Relaxed surfaces of MgNi2O5 (Cmcm)

Miller indices refer to the conventional cell with roughly a = 3.9 Å, b = 10.7 Å, c = 10.5 Å. A slab's termination, or an adsorbate's site, needn't be the most stable one. Unless it was free, the lattice is the bulk crystal's, which may come from another functional.

A (010) slab (8 Mg, 16 Ni and 40 O atoms, net moment 0.1 μB), relaxed in r2SCAN with the first 32 atoms held:
64
Lattice="7.5039 0 0 0 10.3207 0 0 0 22.8962" pbc="T T F"
O 1.876 1.931 5.943
O 5.628 1.931 5.943
O 1.876 3.229 5.943
O 5.628 3.229 5.943
Mg 1.876 7.741 6.246
Mg 5.628 7.741 6.246
O 0 7.741 6.364
O 3.752 7.741 6.364
O 1.876 5.922 7.07
O 5.628 5.922 7.07
O 1.876 9.56 7.07
O 5.628 9.56 7.07
Ni 0 6.129 7.468
Ni 3.752 6.129 7.468
Ni 0 9.352 7.468
Ni 3.752 9.352 7.468
Ni 1.876 1.039 7.69
Ni 5.628 1.039 7.69
Ni 1.876 4.121 7.69
Ni 5.628 4.121 7.69
O 0 0.845 8.06
O 3.752 0.845 8.06
O 0 4.316 8.06
O 3.752 4.316 8.06
O 1.876 2.58 8.723
O 5.628 2.58 8.723
O 0 7.042 9.16
O 3.752 7.042 9.16
O 0 8.439 9.16
O 3.752 8.439 9.16
Mg 0 2.58 9.282
Mg 3.752 2.58 9.282
Mg 0.001 7.74 11.115
Mg 3.753 7.735 11.115
O 0.008 1.955 11.224
O 3.754 3.195 11.225
O 3.747 1.794 11.25
O 0.003 3.356 11.251
O 1.877 7.734 11.676
O 5.629 7.737 11.676
O 3.752 6.011 12.313
O 0.001 9.459 12.317
O 0.002 5.984 12.368
O 3.754 9.486 12.371
Ni 1.893 6.192 12.707
Ni 5.613 6.195 12.712
Ni 1.861 9.274 12.717
Ni 5.645 9.277 12.712
Ni 0.003 1.002 12.851
Ni 3.754 4.148 12.85
Ni 3.753 0.92 13.005
Ni 0.002 4.23 13.006
O 1.904 0.752 13.344
O 5.604 0.755 13.338
O 1.852 4.397 13.34
O 5.656 4.395 13.338
O 3.754 2.518 14.028
O 0.002 2.632 14.029
Mg 1.878 2.575 14.154
Mg 5.63 2.575 14.152
O 1.889 7.079 14.457
O 5.618 7.087 14.457
O 1.869 8.378 14.46
O 5.639 8.386 14.458

A (010) slab with NH3 added as an adsorbate (3 H, 8 Mg, 1 N, 16 Ni and 40 O atoms), relaxed in r2SCAN with the first 32 atoms held:
68
Lattice="7.5039 0 0 0 10.3207 0 0 0 22.8962" pbc="T T F"
O 1.876 1.931 5.943
O 5.628 1.931 5.943
O 1.876 3.229 5.943
O 5.628 3.229 5.943
Mg 1.876 7.741 6.246
Mg 5.628 7.741 6.246
O 0 7.741 6.364
O 3.752 7.741 6.364
O 1.876 5.922 7.07
O 5.628 5.922 7.07
O 1.876 9.56 7.07
O 5.628 9.56 7.07
Ni 0 6.129 7.468
Ni 3.752 6.129 7.468
Ni 0 9.352 7.468
Ni 3.752 9.352 7.468
Ni 1.876 1.039 7.69
Ni 5.628 1.039 7.69
Ni 1.876 4.121 7.69
Ni 5.628 4.121 7.69
O 0 0.845 8.06
O 3.752 0.845 8.06
O 0 4.316 8.06
O 3.752 4.316 8.06
O 1.876 2.58 8.723
O 5.628 2.58 8.723
O 0 7.042 9.16
O 3.752 7.042 9.16
O 0 8.439 9.16
O 3.752 8.439 9.16
Mg 0 2.58 9.282
Mg 3.752 2.58 9.282
Mg 0.009 7.76 11.121
Mg 3.748 7.767 11.12
O 3.685 1.941 11.229
O 0.016 3.18 11.22
O 3.733 3.34 11.238
O 0.063 1.784 11.26
O 1.878 7.743 11.693
O 5.631 7.773 11.668
O 0.014 6.018 12.299
O 3.74 5.991 12.342
O 3.764 9.469 12.35
O 7.499 9.495 12.406
Ni 1.864 6.187 12.677
Ni 5.645 6.22 12.71
Ni 5.617 9.312 12.688
Ni 0.014 4.151 12.831
Ni 1.896 9.254 12.818
Ni 3.705 1.015 12.872
Ni 0.027 0.933 13.029
Ni 3.74 4.234 12.977
O 5.653 0.769 13.304
O 1.901 4.412 13.329
O 5.6 4.409 13.303
O 1.847 0.76 13.467
O -0.001 2.54 14.011
O 3.745 2.65 14.005
Mg 5.624 2.586 14.05
Mg 1.871 2.627 14.38
O 5.634 7.113 14.449
O 5.617 8.414 14.45
O 1.874 7.001 14.47
O 1.893 8.306 14.519
H 1.846 4.633 15.937
N 1.854 3.678 16.293
H 1.044 3.586 16.895
H 2.673 3.599 16.884
